Relaxed surfaces of NbTc2W (Fm-3m)

Miller indices refer to the conventional cell with roughly a = 6.3 Å. A slab's termination, or an adsorbate's site, needn't be the most stable one. Unless it was free, the lattice is the bulk crystal's, which may come from another functional.

A (110) slab (7 Nb, 14 Tc and 7 W atoms), relaxed in r2SCAN:
28
Lattice="4.4445 0 0 0 6.2855 0 0 0 28.1136" pbc="T T F"
Nb 0 0 7.277
Tc 2.222 1.597 7.55
W 0 3.143 7.455
Tc 2.222 4.688 7.55
W 2.222 0 9.545
Tc 0 1.56 9.614
Nb 2.222 3.143 9.594
Tc 0 4.726 9.614
Nb 0 0 11.829
Tc 2.222 1.572 11.838
W 0 3.143 11.847
Tc 2.222 4.714 11.838
W 2.222 0 14.057
Tc 0 1.565 14.057
Nb 2.222 3.143 14.057
Tc 0 4.72 14.057
Nb 0 0 16.285
Tc 2.222 1.572 16.275
W 0 3.143 16.267
Tc 2.222 4.714 16.275
Tc 0 1.56 18.5
Nb 2.222 3.143 18.52
Tc 0 4.726 18.5
W 2.222 0 18.569
Tc 2.222 1.597 20.564
Tc 2.222 4.688 20.564
W 0 3.143 20.659
Nb 0 0 20.837

A (111) slab (4 Nb, 8 Tc and 4 W atoms), relaxed in r2SCAN with the first 6 atoms held:
16
Lattice="4.4445 0 0 -2.2223 3.8491 0 0 0 28.3885" pbc="T T F"
W 2.222 1.283 11.926
Tc 0 0 12.833
Nb 0 2.566 13.741
Tc 2.222 1.283 14.648
W 0 0 15.555
Tc 0 2.566 16.462
Tc 0 0 7.625
W 0 2.566 8.361
Tc 2.222 1.283 9.203
Nb 0 0 10.071
Tc 0 2.566 11.02
Nb 2.222 1.283 17.415
Tc 0 0 18.264
W 0 2.566 19.356
Tc 2.222 1.283 19.982
Nb 0 0 20.805

A (331) slab (16 Nb, 32 Tc and 16 W atoms), relaxed in r2SCAN:
64
Lattice="4.4445 0 0 0 19.3732 0 0 0 26.316" pbc="T T F"
Nb 0 19.216 7.525
Tc 0 7.998 7.953
Tc 2.222 17.808 7.966
W 0 16.258 8.227
W 2.222 6.634 8.317
Tc 0 5.052 8.625
Tc 2.222 14.828 8.638
Nb 2.222 3.554 8.704
Nb 0 13.183 8.742
Tc 0 1.973 9.252
Tc 2.222 11.707 9.345
W 2.222 0.541 9.448
W 0 10.176 9.534
Tc 2.222 8.717 9.909
Tc 0 18.327 9.939
Nb 0 7.149 10.247
Nb 2.222 16.818 10.29
Tc 2.222 5.581 10.651
Tc 0 15.265 10.663
W 0 4.089 10.939
W 2.222 13.748 10.95
Tc 2.222 2.579 11.326
Tc 0 12.263 11.351
Nb 0 1.034 11.67
Nb 2.222 10.726 11.696
Tc 0 9.196 12.064
Tc 2.222 18.875 12.074
W 2.222 7.674 12.408
W 0 17.351 12.48
Tc 0 6.119 12.797
Tc 2.222 15.816 12.813
Nb 2.222 4.597 13.158
Nb 0 14.266 13.158
Tc 0 3.048 13.503
Tc 2.222 12.744 13.519
W 2.222 1.513 13.836
W 0 11.189 13.908
Tc 0 19.361 14.241
Tc 2.222 9.667 14.252
Nb 0 8.138 14.62
Nb 2.222 17.829 14.646
Tc 2.222 6.601 14.965
Tc 0 16.285 14.99
W 0 5.116 15.366
W 2.222 14.774 15.377
Tc 2.222 3.598 15.653
Tc 0 13.283 15.665
Nb 0 2.046 16.026
Nb 2.222 11.714 16.069
Tc 2.222 0.536 16.377
Tc 0 10.146 16.407
W 2.222 8.688 16.782
W 0 18.323 16.868
Tc 0 7.157 16.971
Tc 2.222 16.89 17.064
Nb 2.222 5.681 17.574
Nb 0 15.309 17.612
Tc 0 4.035 17.678
Tc 2.222 13.812 17.691
W 0 12.229 17.999
W 2.222 2.606 18.088
Tc 0 1.055 18.35
Tc 2.222 10.865 18.363
Nb 2.222 19.021 18.791

A (100) slab (5 Nb, 10 Tc and 5 W atoms), relaxed in r2SCAN:
20
Lattice="4.4445 0 0 0 4.4445 0 0 0 30.4938" pbc="T T F"
Tc 0 2.222 7.674
Nb 0 0 8.881
W 2.222 2.222 8.976
Tc 2.222 0 10.479
Tc 0 2.222 10.589
W 0 0 12.096
Nb 2.222 2.222 12.096
Tc 2.222 0 13.657
Tc 0 2.222 13.692
Nb 0 0 15.247
W 2.222 2.222 15.247
Tc 2.222 0 16.836
Tc 0 2.222 16.802
W 0 0 18.397
Nb 2.222 2.222 18.398
Tc 0 2.222 19.905
Tc 2.222 0 20.014
W 2.222 2.222 21.518
Nb 0 0 21.613
Tc 0 2.222 22.82

A (211) slab (8 Nb, 16 Tc and 8 W atoms), relaxed in r2SCAN:
32
Lattice="4.4445 0 0 0 10.8868 0 0 0 23.7612" pbc="T T F"
Nb 0 0.107 7.474
Tc 0 2.742 7.628
W 0 5.494 7.617
Tc 0 8.182 7.606
Nb 2.222 7.307 8.531
W 2.222 1.861 8.624
Tc 2.222 4.633 8.667
Tc 2.222 10.118 8.708
Nb 0 3.594 9.945
W 0 9.036 9.908
Tc 0 0.874 9.967
Tc 0 6.345 9.966
Tc 2.222 2.708 11.223
W 2.222 5.437 11.196
Tc 2.222 8.156 11.199
Nb 2.222 10.875 11.209
Tc 0 4.55 12.538
W 0 1.821 12.565
Nb 0 7.27 12.553
Tc 0 9.989 12.562
Tc 2.222 0.913 13.795
Nb 2.222 3.664 13.816
Tc 2.222 6.384 13.794
W 2.222 9.108 13.853
Tc 0 2.625 15.094
W 0 5.397 15.137
Tc 0 8.027 15.053
Nb 0 10.838 15.23
W 2.222 1.764 16.144
Tc 2.222 4.516 16.133
Tc 2.222 9.963 16.156
Nb 2.222 7.151 16.287

A (221) slab (10 Nb, 20 Tc and 10 W atoms), relaxed in r2SCAN:
40
Lattice="4.4445 0 0 0 13.3336 0 0 0 25.2558" pbc="T T F"
Tc 2.222 4.289 7.628
W 0 2.965 8.148
Nb 2.222 9.481 8.069
Tc 2.222 1.436 8.613
Tc 0 8.101 8.625
Nb 0 13.286 8.856
W 2.222 6.589 8.974
Tc 0 5.227 9.494
Tc 2.222 11.804 9.553
W 0 10.403 9.872
Nb 2.222 3.684 9.997
Tc 2.222 8.889 10.533
Tc 0 2.191 10.579
W 2.222 0.745 11.029
Nb 0 7.446 11.038
Tc 0 12.62 11.545
Tc 2.222 5.926 11.571
W 0 4.458 12.069
Nb 2.222 11.123 12.052
Tc 0 9.649 12.599
Tc 2.222 2.944 12.656
Nb 0 1.47 13.204
W 2.222 8.135 13.187
Tc 0 6.667 13.685
Tc 2.222 13.306 13.71
Nb 2.222 5.147 14.218
W 0 11.848 14.227
Tc 0 3.704 14.723
Tc 2.222 10.401 14.676
Nb 0 8.909 15.259
W 2.222 2.19 15.384
Tc 0 0.789 15.703
Tc 2.222 7.366 15.762
W 0 6.004 16.282
Nb 2.222 12.641 16.399
Tc 2.222 4.492 16.631
Tc 0 11.156 16.643
W 2.222 9.628 17.107
Nb 0 3.112 17.187
Tc 0 8.304 17.628
